Relaxed point defects in SbBiO4 (C2/c)

Each is one defect in a periodic cell, named by the atoms that it adds and removes. Nearby atoms may have rearranged, and its site needn't be the most stable one. Unless it was free, the lattice is the bulk crystal's, which may come from another functional.

F in place of one O atom (Bi10FO39Sb10, charge -1), loosely relaxed in r2SCAN:
60
Lattice="7.4655 2.4583 -5.2967 -6.0276 7.3749 -0.0199 4.5897 7.3749 5.3365" pbc="T T T"
Bi 7.114 3.784 -4.007
O 4.764 2.231 -3.587
O 4.792 7.132 -3.638
O 7.926 5.421 -2.842
O 1.87 7.749 -2.835
Sb 3.731 3.668 -2.65
Sb 3.8 8.601 -2.648
Sb 3.716 13.504 -2.627
O -0.536 6.887 -2.452
O 5.528 4.444 -2.415
O 5.858 9.156 -2.363
O 2.705 5.065 -1.658
O 8.767 7.612 -1.669
F 2.258 10.393 -1.595
Bi 0.375 3.7 -1.372
Bi 6.431 10.928 -1.378
Bi 0.324 8.496 -1.341
Bi 6.304 6.097 -1.246
O 4.008 2.636 -0.958
O -2.063 5.159 -0.966
O 4.157 7.394 -0.878
O 3.956 12.497 -0.918
O 1.216 2.103 -0.225
O 1.261 6.915 -0.195
O 7.229 14.257 -0.173
Sb -3.054 8.588 -0.055
O 7.289 9.432 -0.095
Sb 3.035 6.1 0.046
Sb 9.059 8.598 0.041
O 1.197 11.952 0.021
O -1.208 2.932 0.143
O 4.707 10.22 0.095
Sb 2.968 11.146 0.124
O -1.26 7.782 0.203
O 4.816 15.193 0.229
O 4.788 5.228 0.261
O -4.154 7.148 0.674
O 2.019 14.516 0.944
O 2.012 4.693 0.996
O 2.046 9.608 0.954
O 8.058 12.081 1.001
Bi -0.323 6.115 1.305
Bi 5.635 8.652 1.322
Bi -0.368 11.061 1.424
Bi 5.685 13.544 1.353
O 3.348 7.147 1.743
O -2.791 9.546 1.715
O 3.316 12.063 1.814
O 0.567 7.824 2.411
O 6.492 10.328 2.426
O 0.465 12.744 2.512
Sb 2.33 8.591 2.672
Sb 2.255 13.539 2.673
O 4.112 9.393 2.861
O -1.948 11.79 2.906
O 1.268 15.043 3.505
O 1.301 10.037 3.614
Bi -1.055 13.495 4.053
O 2.603 7.602 4.399
Sb 1.577 11.062 5.319

F in place of one O atom (Bi10FO39Sb10, atomic moments summing to 0.9 μB), loosely relaxed in r2SCAN:
60
Lattice="7.4655 2.4583 -5.2967 -6.0276 7.3749 -0.0199 4.5897 7.3749 5.3365" pbc="T T T"
O 3.409 9.645 -4.397
Bi 7.082 3.734 -4.014
O 4.737 2.237 -3.608
O 4.816 7.066 -3.628
O 7.949 5.347 -2.831
O 1.881 7.825 -2.84
Sb 3.724 3.674 -2.656
Sb 3.797 8.494 -2.714
Sb 3.714 13.504 -2.634
O 5.633 9.337 -2.46
O 5.532 4.427 -2.432
O -0.533 6.931 -2.442
O 2.715 5.098 -1.678
O 8.729 7.573 -1.665
F 2.604 10.214 -1.613
Bi 0.374 3.663 -1.345
Bi 6.36 6.074 -1.292
Bi 0.305 8.541 -1.314
Bi 6.391 10.987 -1.328
O 4.02 2.641 -0.963
O -2.038 5.136 -0.952
O 4.08 7.504 -0.904
O 3.991 12.495 -0.923
O 1.213 2.044 -0.203
O 1.231 6.921 -0.192
O 7.235 9.372 -0.164
O 1.212 11.861 -0.116
O 7.247 14.301 -0.141
Sb 3.021 6.121 0.03
Sb -3.031 8.608 -0.011
Sb 9.028 8.589 0.036
O -1.22 2.885 0.141
Sb 3.008 11.141 0.14
O 4.804 5.303 0.239
O -1.229 7.813 0.194
O 4.752 10.251 0.163
O 4.795 15.189 0.217
O 1.997 4.704 0.991
O 2.033 9.628 0.969
O 8.034 12.067 0.982
O 1.996 14.521 0.975
Bi -0.315 6.169 1.323
Bi 5.639 8.638 1.337
Bi -0.375 11.08 1.373
Bi 5.665 13.572 1.367
O 3.325 7.152 1.732
O -2.73 9.616 1.704
O 3.326 12.1 1.806
O 0.524 7.828 2.446
O 6.504 10.299 2.453
O 0.48 12.735 2.487
Sb 2.31 8.59 2.673
Sb 2.26 13.545 2.704
O 4.095 9.388 2.868
O -1.947 11.808 2.891
O 1.273 10.033 3.605
O 1.247 14.986 3.609
Bi -1.094 13.468 4.005
O 2.583 7.575 4.38
Sb 1.573 11.033 5.299

F in place of one O atom (Bi20FO79Sb20, charge +1), relaxed in r2SCAN:
120
Lattice="-12.0552 0 -0.0398 2.8758 -4.9166 -10.6331 3.1518 -7.3749 10.653" pbc="T T T"
O -7.183 -5.1 -9.643
O 0.162 -5.113 -8.946
O -2.658 -4.464 -8.184
Sb -6.83 -6.256 -8.078
Sb -0.858 -3.685 -7.98
O -5.102 -5.393 -7.795
O -1.873 -7.185 -7.013
F -7.804 -4.691 -7.017
Bi -4.231 -3.74 -6.67
Bi 1.724 -6.212 -6.615
O -6.614 -7.151 -6.329
O -0.549 -4.738 -6.297
O -9.37 -2.935 -5.561
O 2.641 -7.839 -5.515
O -3.384 -5.372 -5.534
Sb -1.588 -6.149 -5.323
Sb -7.576 -3.608 -5.207
O 0.214 -6.935 -5.114
O -5.83 -4.471 -5.146
O -2.6 -7.57 -4.352
O -8.583 -5.114 -4.409
O -2.585 -2.656 -4.353
Bi 1.088 -8.577 -3.969
Bi -4.947 -6.104 -3.996
Bi 1.071 -3.633 -3.971
O -7.295 -7.572 -3.673
O -1.274 -5.112 -3.639
O -7.273 -2.625 -3.56
O -4.089 -9.378 -2.875
O 1.94 -6.914 -2.876
O -4.094 -4.459 -2.879
O -10.104 -2 -2.886
Sb -2.292 -8.605 -2.661
Sb -8.313 -6.16 -2.699
Sb -2.295 -3.691 -2.665
O -6.517 -10.282 -2.471
O -0.493 -7.833 -2.46
O -6.525 -5.366 -2.488
O -0.49 -2.92 -2.452
O -9.338 -4.72 -1.759
O 2.718 -9.629 -1.679
O -3.31 -7.178 -1.695
O -3.303 -2.26 -1.694
Bi 0.364 -11.087 -1.301
Bi -5.648 -8.646 -1.347
Bi 0.356 -6.197 -1.332
Bi -5.656 -3.74 -1.337
Bi 0.362 -1.278 -1.327
O -1.996 -9.63 -0.963
O -8.024 -7.179 -1.005
O -1.991 -4.72 -0.976
O -8.027 -2.251 -0.966
O -4.808 -10.285 -0.202
O 1.21 -7.832 -0.199
O -4.805 -5.379 -0.213
O 1.236 -2.903 -0.179
O -4.801 -0.449 -0.21
Sb -9.034 -3.724 -0.064
Sb -3.009 -11.045 0.02
Sb 3.007 -8.596 0.008
Sb -3.008 -6.146 -0.003
Sb -3.006 -1.23 -0.005
O -1.216 -11.832 0.216
O -7.244 -9.362 0.177
O -1.211 -6.916 0.205
O -7.241 -4.491 0.155
O -1.206 -2.001 0.208
O 2.002 -10.031 0.982
O -4.029 -7.572 0.97
O 1.999 -5.13 0.962
O -4.027 -2.657 0.962
Bi -6.435 -11.01 1.267
Bi -0.36 -8.553 1.338
Bi -6.39 -6.113 1.304
Bi -0.347 -3.628 1.339
Bi -6.357 -1.184 1.299
O -8.698 -2.731 1.645
O -2.708 -10.031 1.712
O 3.315 -7.577 1.7
O -2.699 -5.107 1.684
O -5.53 -4.473 2.434
O -5.519 -9.423 2.457
O 0.499 -6.919 2.467
O 0.505 -1.951 2.472
Sb -3.74 -8.605 2.659
Sb 2.3 -6.149 2.665
Sb -3.737 -3.697 2.651
O -7.956 -5.382 2.838
O 4.097 -10.298 2.884
O -1.94 -7.838 2.875
O -1.938 -2.908 2.862
O 1.272 -9.646 3.649
O -4.76 -7.194 3.636
O 1.282 -4.706 3.619
Bi -7.095 -8.658 3.961
Bi -1.08 -6.198 3.994
Bi -7.087 -3.75 3.971
O -3.436 -4.728 4.341
O -3.447 -9.649 4.364
O 2.599 -7.181 4.359
O -0.217 -7.829 5.132
O -6.244 -5.381 5.105
Sb 1.583 -8.603 5.332
Sb -4.446 -6.153 5.324
Sb 1.567 -3.69 5.318
O 3.386 -9.382 5.536
O -2.647 -6.923 5.528
O -8.685 -4.452 5.488
O -5.459 -7.58 6.303
O 0.562 -5.116 6.296
Bi -7.834 -6.094 6.623
Bi -1.77 -8.534 6.681
O 1.88 -7.571 7.026
O -4.148 -5.112 7.006
O -0.934 -6.899 7.798
Sb -5.171 -8.564 8.022
Sb 0.868 -6.137 7.994
O -3.37 -7.799 8.204
O -6.208 -7.166 8.976
O 1.167 -7.169 9.691

One interstitial F atom (Bi10FO40Sb10, charge -1), relaxed in r2SCAN:
61
Lattice="7.4655 2.4583 -5.2967 -6.0276 7.3749 -0.0199 4.5897 7.3749 5.3365" pbc="T T T"
O 3.341 9.658 -4.359
Bi 7.08 3.732 -3.96
O 4.72 7.221 -3.665
O 4.724 2.283 -3.618
O 7.948 5.383 -2.853
O 1.913 7.836 -2.851
Sb 3.69 8.628 -2.67
Sb 3.718 3.708 -2.643
O -0.514 6.937 -2.494
O 5.497 9.43 -2.509
O 5.515 4.482 -2.433
O 2.702 5.139 -1.684
O 2.716 10.075 -1.699
O 8.714 7.513 -1.61
Bi 6.426 11.013 -1.352
Bi 0.316 3.665 -1.317
Bi 6.418 6.12 -1.308
Bi 0.251 8.587 -1.264
O -2.016 5.012 -1.082
O 4.017 2.646 -0.967
O 4.01 7.619 -0.982
O 4.057 12.491 -0.997
O 1.184 2.043 -0.176
O 1.187 6.938 -0.198
O 7.237 9.399 -0.158
O 1.231 11.849 -0.205
O 7.216 14.28 -0.213
O -1.488 7.442 -0.119
Sb 2.996 6.191 -0.007
Sb -3.06 8.602 -0.035
Sb 9.035 8.621 0.021
Sb 3.045 11.086 0.002
O -1.246 2.923 0.21
O 4.789 5.433 0.163
O 4.862 10.338 0.203
O 4.798 15.216 0.243
F -0.187 9.015 0.944
O 1.987 4.751 0.973
O 8.003 7.215 0.996
O 2.195 9.624 0.991
O 8.015 12.101 0.997
Bi -0.39 6.211 1.307
Bi 5.68 8.674 1.365
Bi -0.404 11.219 1.369
Bi 5.636 13.574 1.365
O -2.739 9.654 1.644
O 3.34 7.18 1.697
O 3.312 12.166 1.659
O 6.506 10.33 2.489
O 0.475 12.86 2.485
Sb 2.281 3.699 2.653
O 0.632 7.565 2.673
Sb 2.311 8.586 2.668
Sb 2.274 13.579 2.678
O 4.111 9.362 2.932
O -2.004 11.924 2.876
O 1.25 9.978 3.631
O 1.164 15.036 3.557
Bi -1.098 13.527 4.031
O 2.657 7.573 4.393
Sb 1.545 11.058 5.307
